Relaxed structures: P6/mmm YB2(10-10) on R-3m Bi2Te2Se(0001)

4 cells of YB2(10-10) on 3 of Bi2Te2Se(0001), with [2-423] along [10-10]; the film is strained by −2.0% and −3.4% in the plane and +1.1% along its normal. The learned potential PET-MAD placed the film on the substrate, for up to three pairs of terminations. DFT then relaxed up to 6 Å on each side of the interface, with the rest of the substrate held and the rest of the film rigid, and the same atoms of each slab alone.

The interface (40 B, 18 Bi, 9 Se, 18 Te and 20 Y atoms), relaxed in r2SCAN+rVV10:
105
Lattice="0 7.4588 0 -6.4595 -3.7294 0 0 0 57.6" pbc="T T F"
Te -6.451 -3.725 7.221
Te -4.298 0.005 7.221
Te -2.145 3.734 7.221
Bi -4.3 -2.481 8.976
Bi -6.453 1.248 8.976
Bi -2.147 1.248 8.976
Se -6.455 -1.24 10.827
Se -2.148 -1.24 10.827
Se -4.302 2.49 10.827
Bi -4.306 0 12.663
Bi 0 0 12.663
Bi -2.153 3.729 12.663
Te -4.306 -2.486 14.422
Te -2.153 1.243 14.422
Te 0 4.973 14.422
Te -2.153 -1.243 17.526
Te -4.306 2.486 17.526
Te 0 2.486 17.526
Bi -4.306 0 19.285
Bi 0 0 19.285
Bi -2.153 3.729 19.285
Se -4.306 -2.486 21.131
Se -2.153 1.243 21.131
Se 0 4.973 21.131
Bi -2.153 -1.243 22.978
Bi -4.306 2.486 22.978
Bi 0 2.486 22.978
Te -4.306 0 24.737
Te 0 0 24.737
Te -2.153 3.729 24.737
Te -4.306 -2.486 27.841
Te -2.153 1.243 27.841
Te 0 4.972 27.841
Bi -2.153 -1.243 29.6
Bi -4.306 2.486 29.6
Bi 0 2.486 29.6
Se -6.393 3.758 31.419
Se -4.381 0.011 31.452
Se -2.194 3.64 31.473
Bi -2.084 1.209 33.005
Bi -6.458 1.316 33.111
Te -4.202 1.711 35.072
Te -0.577 2.874 35.064
Bi -4.629 4.727 35.327
Te -1.41 6.636 35.484
B -6.241 3.799 36.985
B -2.986 5.676 36.958
B -4.612 1.029 37.139
B -1.365 2.87 37.135
B -3.84 -0.363 37.838
B -2.184 4.231 37.839
B -0.621 1.485 37.897
B -5.436 2.364 37.897
Y -4.626 4.732 38.613
Y -1.4 6.593 38.651
Y -6.222 0.076 38.792
Y -2.996 1.948 38.79
B -3.823 -0.415 39.744
B -2.222 4.271 39.744
B -0.594 1.446 39.76
B -5.455 2.407 39.761
B -4.635 0.997 40.697
B -1.405 2.861 40.697
B -6.253 3.792 40.668
B -3.024 5.656 40.651
Y -5.439 -1.341 41.647
Y -2.212 0.525 41.649
Y -3.833 3.333 41.646
Y -0.603 5.196 41.649
B -4.636 0.997 42.625
B -1.406 2.861 42.625
B -6.25 3.794 42.625
B -3.021 5.658 42.625
B -3.829 -0.403 43.56
B -0.599 1.461 43.56
B -5.443 2.394 43.56
B -2.214 4.258 43.56
Y -6.251 0.063 44.535
Y -3.021 1.928 44.535
Y -4.636 4.725 44.535
Y -1.406 6.589 44.535
B -3.829 -0.403 45.505
B -0.599 1.462 45.505
B -5.444 2.394 45.505
B -2.214 4.259 45.505
B -4.636 0.995 46.412
B -1.407 2.859 46.412
B -6.251 3.792 46.412
B -3.021 5.656 46.412
Y -5.444 -1.336 47.442
Y -2.215 0.528 47.442
Y -3.829 3.325 47.442
Y -0.6 5.19 47.442
B -4.638 0.994 48.417
B -1.408 2.859 48.417
B -6.253 3.791 48.417
B -3.023 5.656 48.417
B -3.828 -0.403 49.264
B -0.598 1.461 49.264
B -5.443 2.394 49.264
B -2.213 4.258 49.264
Y -6.25 0.065 50.415
Y -3.02 1.929 50.415
Y -4.635 4.726 50.415
Y -1.406 6.591 50.415

The strained slab of P6/mmm YB2(10-10) alone (40 B and 20 Y atoms), relaxed in r2SCAN+rVV10:
60
Lattice="0 7.4588 0 -6.4595 -3.7294 0 0 0 26.88" pbc="T T F"
B -4.657 1 6.79
B -3.027 5.627 6.79
B -3.842 -0.416 6.945
B -1.416 2.838 6.982
B -6.269 3.788 6.983
B -5.462 2.391 7.419
B -2.223 4.236 7.419
B -0.613 1.449 7.479
Y -6.195 0.055 8.487
Y -3.075 1.857 8.488
Y -4.609 4.769 8.489
Y -1.49 6.571 8.487
B -0.613 1.448 9.516
B -5.468 2.402 9.516
B -2.217 4.225 9.516
B -3.842 -0.416 9.781
B -1.42 2.848 10.409
B -6.265 3.778 10.409
B -4.647 0.975 10.474
B -3.038 5.652 10.474
Y -5.486 -1.365 11.412
Y -2.199 0.532 11.412
Y -3.842 3.313 11.387
Y -0.613 5.178 11.387
B -4.649 0.983 12.373
B -1.42 2.847 12.373
B -6.264 3.78 12.373
B -3.035 5.644 12.373
B -3.842 -0.417 13.308
B -0.613 1.448 13.308
B -5.457 2.38 13.308
B -2.228 4.245 13.308
Y -6.265 0.049 14.282
Y -3.035 1.914 14.282
Y -4.65 4.711 14.282
Y -1.42 6.575 14.282
B -3.843 -0.417 15.253
B -0.613 1.448 15.253
B -5.457 2.38 15.253
B -2.228 4.245 15.253
B -4.65 0.981 16.16
B -1.42 2.846 16.16
B -6.265 3.778 16.16
B -3.035 5.643 16.16
Y -5.458 -1.35 17.19
Y -2.228 0.514 17.19
Y -3.843 3.311 17.19
Y -0.614 5.176 17.19
B -4.652 0.98 18.165
B -1.422 2.845 18.165
B -6.267 3.777 18.165
B -3.037 5.642 18.165
B -3.842 -0.417 19.012
B -0.612 1.447 19.012
B -5.457 2.38 19.012
B -2.227 4.244 19.012
Y -6.264 0.051 20.163
Y -3.034 1.915 20.163
Y -4.649 4.712 20.163
Y -1.419 6.577 20.163

The interface (40 B, 18 Bi, 9 Se, 18 Te and 20 Y atoms), relaxed in r2SCAN+rVV10:
105
Lattice="0 7.4588 0 -6.4595 -3.7294 0 0 0 57.6" pbc="T T F"
Te -6.451 -3.725 6.94
Te -4.298 0.005 6.94
Te -2.145 3.734 6.94
Bi -4.3 -2.481 8.695
Bi -6.453 1.248 8.695
Bi -2.147 1.248 8.695
Se -6.455 -1.24 10.546
Se -2.148 -1.24 10.546
Se -4.302 2.49 10.546
Bi -4.306 0 12.382
Bi 0 0 12.382
Bi -2.153 3.729 12.382
Te -4.306 -2.486 14.141
Te -2.153 1.243 14.141
Te 0 4.973 14.141
Te -2.153 -1.243 17.245
Te -4.306 2.486 17.245
Te 0 2.486 17.245
Bi -4.306 0 19.004
Bi 0 0 19.004
Bi -2.153 3.729 19.004
Se -4.306 -2.486 20.85
Se -2.153 1.243 20.85
Se 0 4.973 20.85
Bi -2.153 -1.243 22.697
Bi -4.306 2.486 22.697
Bi 0 2.486 22.697
Te -4.306 0 24.456
Te 0 0 24.456
Te -2.153 3.729 24.456
Te -4.306 -2.486 27.56
Te -2.153 1.243 27.56
Te 0 4.972 27.56
Bi -2.153 -1.243 29.319
Bi -4.306 2.486 29.319
Bi 0 2.486 29.319
Se -4.348 0.067 31.013
Se -6.45 -3.71 31.113
Se -2.088 3.644 31.288
Bi -6.373 0.714 32.831
Bi -2.073 0.911 33.154
Bi -5.494 -2.264 33.342
Te -4.156 2.323 34.978
Te -1.934 6.011 35.108
Te -0.03 2.497 36.116
Y -5.597 1.225 37.544
Y -3.921 -1.677 37.578
Y -0.923 0.07 37.612
Y -2.586 2.932 37.583
B -3.262 0.63 38.814
B -0.029 2.498 38.836
B -4.894 3.466 38.813
B -1.628 5.255 38.837
B -5.68 -2.627 39.604
B -0.833 3.893 39.602
B -2.449 -0.777 39.679
B -4.072 2.037 39.674
Y -4.865 -0.296 40.578
Y -1.656 1.555 40.58
Y -3.262 4.359 40.602
Y -0.028 6.225 40.603
B -5.69 -2.615 41.595
B -2.452 -0.771 41.596
B -4.068 2.031 41.59
B -0.825 3.875 41.597
B -3.261 0.629 42.515
B -0.03 2.493 42.512
B -4.876 3.429 42.512
B -1.644 5.288 42.511
Y -4.067 -1.702 43.485
Y -0.838 0.163 43.485
Y -5.682 1.095 43.485
Y -2.452 2.96 43.485
B -3.259 0.63 44.46
B -0.03 2.495 44.46
B -4.874 3.427 44.46
B -1.645 5.292 44.46
B -5.682 -2.635 45.395
B -2.452 -0.77 45.395
B -4.067 2.027 45.395
B -0.837 3.892 45.395
Y -4.874 -0.304 46.366
Y -1.645 1.561 46.366
Y -3.26 4.358 46.366
Y -0.03 6.223 46.366
B -5.682 -2.634 47.338
B -2.452 -0.77 47.338
B -4.067 2.027 47.338
B -0.837 3.892 47.338
B -3.259 0.628 48.208
B -0.03 2.493 48.208
B -4.874 3.425 48.208
B -1.645 5.29 48.208
Y -4.067 -1.703 49.283
Y -0.837 0.161 49.283
Y -5.682 1.094 49.283
Y -2.452 2.958 49.283
B -3.26 0.628 50.406
B -0.031 2.493 50.406
B -4.875 3.425 50.406
B -1.646 5.29 50.406
B -5.682 -2.633 50.848
B -2.452 -0.769 50.848
B -4.067 2.028 50.848
B -0.837 3.893 50.848

The strained slab of P6/mmm YB2(10-10) alone (40 B and 20 Y atoms), relaxed in r2SCAN+rVV10:
60
Lattice="0 7.4588 0 -6.4595 -3.7294 0 0 0 26.88" pbc="T T F"
Y -4.099 -1.739 6.892
Y -0.869 0.126 6.892
Y -5.714 1.058 6.892
Y -2.484 2.923 6.892
B -3.292 0.592 7.98
B -0.062 2.457 7.98
B -4.907 3.389 7.98
B -1.677 5.254 7.98
B -5.714 -2.671 8.838
B -2.484 -0.806 8.838
B -4.099 1.991 8.838
B -0.87 3.855 8.838
Y -4.907 -0.34 9.798
Y -1.677 1.524 9.798
Y -3.292 4.322 9.798
Y -0.062 6.186 9.798
B -5.714 -2.671 10.799
B -2.485 -0.806 10.799
B -4.099 1.991 10.799
B -0.87 3.855 10.799
B -3.292 0.592 11.718
B -0.062 2.457 11.718
B -4.907 3.389 11.718
B -1.677 5.254 11.718
Y -4.099 -1.739 12.698
Y -0.87 0.126 12.698
Y -5.714 1.058 12.698
Y -2.484 2.923 12.698
B -3.291 0.593 13.673
B -0.062 2.458 13.673
B -4.906 3.39 13.673
B -1.677 5.255 13.673
B -5.714 -2.671 14.608
B -2.484 -0.807 14.608
B -4.099 1.99 14.608
B -0.87 3.855 14.608
Y -4.907 -0.341 15.579
Y -1.677 1.524 15.579
Y -3.292 4.321 15.579
Y -0.062 6.186 15.579
B -5.714 -2.671 16.551
B -2.484 -0.807 16.551
B -4.099 1.99 16.551
B -0.869 3.855 16.551
B -3.291 0.591 17.421
B -0.062 2.456 17.421
B -4.906 3.389 17.421
B -1.677 5.253 17.421
Y -4.099 -1.74 18.496
Y -0.87 0.124 18.496
Y -5.714 1.057 18.496
Y -2.484 2.921 18.496
B -3.293 0.591 19.619
B -0.063 2.455 19.619
B -4.907 3.388 19.619
B -1.678 5.253 19.619
B -5.714 -2.67 20.06
B -2.484 -0.806 20.06
B -4.099 1.991 20.06
B -0.869 3.856 20.06

The interface (40 B, 18 Bi, 9 Se, 18 Te and 20 Y atoms), relaxed in r2SCAN+rVV10:
105
Lattice="0 7.4588 0 -6.4595 -3.7294 0 0 0 56" pbc="T T F"
Te -6.451 -3.725 6.614
Te -4.298 0.005 6.614
Te -2.145 3.734 6.614
Bi -4.3 -2.481 8.369
Bi -6.453 1.248 8.369
Bi -2.147 1.248 8.369
Se -6.455 -1.24 10.22
Se -2.148 -1.24 10.22
Se -4.302 2.49 10.22
Bi -4.306 0 12.057
Bi 0 0 12.057
Bi -2.153 3.729 12.057
Te -4.306 -2.486 13.816
Te -2.153 1.243 13.816
Te 0 4.973 13.816
Te -2.153 -1.243 16.92
Te -4.306 2.486 16.92
Te 0 2.486 16.92
Bi -4.306 0 18.679
Bi 0 0 18.679
Bi -2.153 3.729 18.679
Se -4.306 -2.486 20.525
Se -2.153 1.243 20.525
Se 0 4.973 20.525
Bi -2.153 -1.243 22.372
Bi -4.306 2.486 22.372
Bi 0 2.486 22.372
Te -4.306 0 24.131
Te 0 0 24.131
Te -2.153 3.729 24.131
Te -4.306 -2.486 27.235
Te -2.153 1.243 27.235
Te 0 4.972 27.235
Bi -2.153 -1.243 28.994
Bi -4.306 2.486 28.994
Bi 0 2.486 28.994
Se -4.304 -0.056 30.589
Se -6.416 -3.687 30.83
Se -2.013 3.893 31.043
Bi -4.332 4.069 32.532
Bi -3.823 1.062 32.977
Bi -0.447 4.639 33.471
Te -0.252 2.08 35.408
Te -2.717 -1.246 35.452
Te -4.838 2.362 35.751
B -4.053 0.957 37.324
B -5.624 3.719 37.321
B -0.848 2.909 37.35
B -2.312 5.41 37.393
Y -4.802 -1.411 37.816
Y -1.605 0.447 37.801
Y -6.427 1.384 38.024
Y -3.208 3.236 38.053
B -4.008 0.915 39.026
B -0.76 2.753 39.023
B -5.63 3.715 39.029
B -2.397 5.587 39.043
B -6.425 -2.358 39.911
B -3.199 -0.483 39.912
B -4.815 2.315 40.001
B -1.579 4.171 40.001
Y -5.616 -0.025 40.914
Y -2.389 1.837 40.913
Y -4.009 4.643 40.912
Y -0.774 6.512 40.912
B -6.426 -2.353 41.894
B -3.198 -0.485 41.894
B -4.815 2.311 41.913
B -1.582 4.174 41.902
B -4.005 0.912 42.83
B -0.776 2.777 42.83
B -5.62 3.709 42.83
B -2.39 5.574 42.83
Y -4.813 -1.419 43.804
Y -1.583 0.446 43.804
Y -6.428 1.378 43.804
Y -3.198 3.243 43.804
B -4.005 0.913 44.779
B -0.775 2.778 44.779
B -5.62 3.71 44.779
B -2.39 5.575 44.779
B -6.428 -2.351 45.696
B -3.198 -0.486 45.696
B -4.813 2.311 45.696
B -1.583 4.175 45.696
Y -5.62 -0.019 46.716
Y -2.39 1.845 46.716
Y -4.005 4.642 46.716
Y -0.775 6.507 46.716
B -6.426 -2.349 47.623
B -3.197 -0.484 47.623
B -4.812 2.313 47.623
B -1.582 4.178 47.623
B -4.003 0.91 48.499
B -0.774 2.775 48.499
B -5.618 3.707 48.499
B -2.388 5.572 48.499
Y -4.806 -1.414 49.893
Y -1.577 0.45 49.893
Y -6.421 1.383 49.893
Y -3.192 3.247 49.893
B -4 0.917 50.138
B -0.77 2.782 50.138
B -5.614 3.714 50.138
B -2.385 5.579 50.138

The strained slab of P6/mmm YB2(10-10) alone (40 B and 20 Y atoms), relaxed in r2SCAN+rVV10:
60
Lattice="0 7.4588 0 -6.4595 -3.7294 0 0 0 25.92" pbc="T T F"
B -3.727 1.115 6.621
B -0.497 2.979 6.621
B -5.341 3.911 6.621
B -2.111 5.776 6.621
Y -4.534 -1.217 6.845
Y -1.304 0.648 6.845
Y -6.149 1.58 6.845
Y -2.919 3.445 6.846
B -3.724 1.115 8.251
B -0.494 2.98 8.251
B -5.339 3.912 8.251
B -2.109 5.777 8.251
B -6.148 -2.149 9.138
B -2.919 -0.284 9.138
B -4.533 2.513 9.138
B -1.304 4.378 9.138
Y -5.34 0.182 10.048
Y -2.11 2.047 10.048
Y -3.725 4.844 10.048
Y -0.495 6.709 10.048
B -6.149 -2.149 11.068
B -2.919 -0.284 11.068
B -4.534 2.513 11.068
B -1.304 4.377 11.068
B -3.726 1.114 11.986
B -0.497 2.979 11.986
B -5.341 3.911 11.986
B -2.111 5.776 11.986
Y -4.534 -1.217 12.961
Y -1.304 0.648 12.961
Y -6.149 1.58 12.961
Y -2.919 3.445 12.961
B -3.726 1.115 13.935
B -0.496 2.98 13.935
B -5.341 3.912 13.935
B -2.111 5.777 13.935
B -6.149 -2.149 14.852
B -2.919 -0.284 14.852
B -4.534 2.513 14.852
B -1.304 4.377 14.852
Y -5.341 0.183 15.872
Y -2.111 2.047 15.872
Y -3.726 4.844 15.872
Y -0.496 6.709 15.872
B -6.147 -2.147 16.78
B -2.918 -0.282 16.78
B -4.533 2.515 16.78
B -1.303 4.379 16.78
B -3.724 1.112 17.655
B -0.495 2.977 17.655
B -5.339 3.909 17.655
B -2.109 5.774 17.655
Y -4.527 -1.212 19.049
Y -1.298 0.652 19.049
Y -6.142 1.585 19.049
Y -2.913 3.449 19.049
B -3.721 1.119 19.294
B -0.491 2.984 19.294
B -5.335 3.916 19.294
B -2.106 5.781 19.294
